Relaxed structures from a DFT study of a free-standing 0.55 nm diameter [110] nanowire of Mo2N (I41/amd); 12 atoms per repeat

They can include metastable forms, forms that only their symmetry keeps from distorting, and reference structures, such as a clean host or a free molecule. Many lattices were held, and may come from another functional.

A wire (8 Mo and 4 N atoms), relaxed in PBEsol:
12
Lattice="6.0179 0 0 0 16.1 0 0 -8.05 13.943" pbc="T F F"
N 4.518 5.26 4.828
Mo 2.976 3.927 4.948
Mo 5.985 4.106 5.131
Mo 1.966 2.366 6.404
Mo 4.496 2.812 6.78
Mo 1.502 5.153 6.82
Mo 4.255 5.345 6.785
N 0.417 3.357 7.057
Mo 2.758 3.586 8.525
Mo 5.727 4.394 8.648
N 1.515 5.077 8.843
N 4.505 2.916 8.889

A wire (8 Mo and 4 N atoms, net moment 0.2 μB), relaxed in r2SCAN:
12
Lattice="6.0179 0 0 0 16.1 0 0 -8.05 13.943" pbc="T F F"
N 4.524 5.256 4.769
Mo 2.974 3.887 4.937
Mo 0 4.157 5.147
Mo 1.959 2.315 6.355
Mo 4.498 2.813 6.77
Mo 4.26 5.364 6.754
Mo 1.508 5.197 6.858
N 0.435 3.348 7.074
Mo 2.741 3.566 8.511
Mo 5.718 4.405 8.663
N 4.487 2.929 8.915
N 1.501 5.063 8.906
